Relaxed structures: Cmcm NbB(001) on Fm-3m TiN(100)

5 cells of NbB(001) on 8 of TiN(100), with [3-10] along [01-3]; the film is strained by +2.7% and −2.8% in the plane and +0.2% along its normal. The learned potential PET-MAD placed the film on the substrate, for up to three pairs of terminations. DFT then relaxed up to 6 Å on each side of the interface, with the rest of the substrate held and the rest of the film rigid, and the same atoms of each slab alone.

The interface (40 B, 48 N, 40 Nb and 48 Ti atoms), relaxed in r2SCAN+rVV10:
176
Lattice="2.9929 5.9858 0 -8.9787 5.9858 0 0 0 38.4" pbc="T T F"
N -2.991 2.993 7.252
N 0.001 2.993 7.252
N -8.977 5.985 7.252
N -5.984 5.985 7.252
N -2.991 5.985 7.252
N 0.001 5.985 7.252
N -5.984 8.978 7.252
N -2.992 8.978 7.252
Ti -1.496 1.494 7.434
Ti -4.489 4.487 7.434
Ti -1.496 4.487 7.434
Ti 1.496 4.487 7.434
Ti -7.482 7.48 7.434
Ti -4.489 7.48 7.434
Ti -1.496 7.48 7.434
Ti -4.489 10.473 7.434
N -1.497 1.495 9.415
Ti -2.995 2.991 9.435
Ti -0.002 2.991 9.435
N -4.49 4.488 9.415
N -1.497 4.488 9.415
N 1.496 4.488 9.415
Ti -5.988 5.984 9.435
Ti -2.995 5.984 9.435
Ti -0.002 5.984 9.435
Ti 2.991 5.984 9.435
N -7.482 7.48 9.415
N -4.49 7.481 9.415
N -1.497 7.481 9.415
Ti -5.988 8.977 9.435
Ti -2.995 8.977 9.435
N -4.49 10.473 9.415
Ti -1.499 1.496 11.515
N -2.993 2.992 11.545
N -0.001 2.992 11.545
Ti -4.492 4.489 11.515
Ti -1.499 4.489 11.515
Ti 1.494 4.489 11.515
N -5.986 5.984 11.545
N -2.993 5.984 11.545
N -0.001 5.985 11.545
N 2.992 5.984 11.545
Ti -7.485 7.482 11.515
Ti -4.492 7.482 11.515
Ti -1.499 7.482 11.515
N -5.986 8.977 11.545
N -2.993 8.977 11.545
Ti -4.492 10.475 11.515
N -1.496 1.497 13.607
Ti 0.013 3.002 13.632
N -4.486 4.493 13.615
N -1.49 4.491 13.642
Ti -2.986 5.986 13.632
Ti -0.012 5.975 13.646
Ti 2.988 5.983 13.65
N -7.478 7.485 13.643
N -1.502 7.478 13.639
Ti -5.991 8.978 13.638
N -4.496 10.472 13.625
Ti -2.988 3 13.652
N 1.494 4.484 13.653
Ti -5.978 5.993 13.658
N -4.489 7.482 13.65
Ti -3.003 8.971 13.651
Ti -1.49 1.496 15.695
N -2.988 2.993 15.714
Ti -4.473 4.487 15.724
N 2.99 5.984 15.729
N -2.993 8.983 15.747
Ti -4.505 10.479 15.737
N 0.012 2.996 15.802
Ti -1.477 4.504 15.776
Ti 1.49 4.477 15.808
N -5.977 5.99 15.754
N -2.982 5.987 15.808
N -0.002 5.989 15.782
Ti -7.475 7.491 15.784
Ti -4.471 7.481 15.787
Ti -1.51 7.474 15.767
N -5.989 8.977 15.813
N -1.516 1.512 17.703
Ti -2.926 2.98 17.691
Ti -0.075 0.057 17.753
N -4.477 4.46 17.77
Ti -5.875 5.911 17.776
Ti -3.089 9.023 17.823
N -4.502 10.516 17.803
N -1.481 4.444 17.89
N 1.491 4.527 17.936
Ti -0.061 6.021 17.929
N -7.449 7.398 17.873
N -4.473 7.465 17.907
N -1.491 7.583 17.935
Ti 0.064 2.912 18.041
Ti -6.005 8.994 18.069
Ti -2.94 5.965 18.166
Nb -7.471 6.524 20.008
Nb -1.438 8.69 20.045
Nb -1.506 4.096 20.06
Nb 1.54 5.08 20.086
Nb -4.471 7.577 20.084
B -0.585 1.404 20.18
B -3.498 9.703 20.216
B -3.562 5.078 20.25
B -0.507 6.188 20.266
B -6.531 8.656 20.282
Nb -2.331 1.587 21.646
Nb -5.357 5.171 21.628
B -0.198 0.461 21.686
Nb 0.62 2.797 21.65
B -3.217 4.082 21.694
B -0.199 5.258 21.727
Nb -2.341 6.392 21.678
B -6.202 7.67 21.71
B -3.172 8.817 21.711
Nb -5.307 9.986 21.654
B -0.573 1.445 23.276
Nb -1.449 3.956 23.268
B -3.575 5.047 23.281
Nb 1.558 5.151 23.273
B -0.57 6.235 23.291
Nb -7.428 6.35 23.261
Nb -4.44 7.543 23.273
B -6.567 8.639 23.281
Nb -1.436 8.745 23.267
B -3.561 9.822 23.28
B -0.21 0.501 24.855
Nb -2.336 1.579 24.854
Nb 0.652 2.779 24.854
B -3.209 4.095 24.859
Nb -5.333 5.173 24.851
B -0.214 5.288 24.859
Nb -2.339 6.37 24.86
B -6.205 7.686 24.858
B -3.202 8.877 24.855
Nb -5.329 9.96 24.854
B -0.57 1.452 26.444
Nb -1.441 3.949 26.445
B -3.563 5.043 26.444
Nb 1.551 5.146 26.445
B -0.57 6.24 26.444
Nb -7.427 6.344 26.445
Nb -4.434 7.541 26.445
B -6.556 8.635 26.444
Nb -1.442 8.738 26.445
B -3.563 9.832 26.444
B -0.215 0.501 28.023
Nb -2.339 1.597 28.037
Nb 0.654 2.795 28.037
B -3.208 4.092 28.023
Nb -5.332 5.189 28.037
B -0.215 5.29 28.023
Nb -2.339 6.386 28.037
B -6.201 7.684 28.023
B -3.208 8.881 28.023
Nb -5.332 9.977 28.037
B -0.587 1.483 29.588
B -3.58 5.075 29.588
B -0.587 6.272 29.588
B -6.573 8.666 29.588
B -3.58 9.863 29.588
Nb -1.44 3.939 29.663
Nb 1.553 5.136 29.663
Nb -7.426 6.334 29.663
Nb -4.433 7.531 29.663
Nb -1.44 8.728 29.663
B -0.25 0.601 31.086
B -3.243 4.193 31.086
B -0.25 5.39 31.086
B -6.236 7.784 31.086
B -3.243 8.982 31.086
Nb 0.678 2.709 31.171
Nb -5.308 5.104 31.171
Nb -2.315 6.301 31.171
Nb 0.678 7.498 31.171
Nb -5.308 9.892 31.171

The strained slab of Cmcm NbB(001) alone (40 B and 40 Nb atoms), relaxed in r2SCAN+rVV10:
80
Lattice="2.9929 5.9858 0 -8.9787 5.9858 0 0 0 25.6" pbc="T T F"
Nb -1.455 4.03 7.313
Nb 1.538 5.228 7.313
Nb -7.441 6.425 7.313
Nb -4.448 7.622 7.313
Nb -1.455 8.819 7.313
B -0.527 1.359 7.374
B -3.52 4.951 7.374
B -0.527 6.148 7.374
B -6.513 8.542 7.374
B -3.52 9.739 7.374
Nb -2.338 1.607 8.786
Nb 0.655 2.804 8.786
Nb -5.331 5.198 8.786
Nb -2.338 6.395 8.786
Nb -5.331 9.987 8.786
B -0.193 0.477 8.878
B -3.186 4.069 8.878
B -0.193 5.266 8.878
B -6.179 7.66 8.878
B -3.186 8.857 8.878
B -0.566 1.452 10.425
Nb -1.432 3.963 10.418
B -3.559 5.044 10.425
Nb 1.561 5.16 10.418
B -0.566 6.241 10.425
Nb -7.418 6.357 10.418
Nb -4.425 7.555 10.418
B -6.551 8.635 10.425
Nb -1.432 8.752 10.418
B -3.558 9.833 10.425
B -0.205 0.506 12.013
Nb -2.327 1.577 11.998
Nb 0.666 2.774 11.998
B -3.198 4.097 12.013
Nb -5.32 5.169 11.998
B -0.205 5.295 12.013
Nb -2.327 6.366 11.998
B -6.191 7.689 12.013
B -3.198 8.886 12.013
Nb -5.32 9.957 11.998
B -0.559 1.452 13.592
Nb -1.431 3.949 13.592
B -3.552 5.043 13.592
Nb 1.562 5.146 13.592
B -0.559 6.24 13.592
Nb -7.416 6.343 13.592
Nb -4.423 7.541 13.592
B -6.545 8.634 13.592
Nb -1.43 8.738 13.592
B -3.552 9.832 13.592
B -0.204 0.501 15.171
Nb -2.328 1.597 15.185
Nb 0.665 2.794 15.185
B -3.197 4.092 15.171
Nb -5.321 5.189 15.185
B -0.204 5.289 15.171
Nb -2.328 6.386 15.185
B -6.19 7.684 15.171
B -3.197 8.881 15.171
Nb -5.321 9.977 15.185
B -0.576 1.483 16.736
B -3.569 5.075 16.736
B -0.576 6.272 16.736
B -6.562 8.666 16.736
B -3.569 9.863 16.736
Nb -1.429 3.939 16.811
Nb 1.564 5.136 16.811
Nb -7.415 6.333 16.811
Nb -4.422 7.53 16.811
Nb -1.429 8.728 16.811
B -0.239 0.601 18.234
B -3.232 4.193 18.234
B -0.239 5.39 18.234
B -6.225 7.784 18.234
B -3.232 8.982 18.234
Nb 0.689 2.709 18.319
Nb -5.297 5.103 18.319
Nb -2.304 6.301 18.319
Nb 0.689 7.498 18.319
Nb -5.297 9.892 18.319
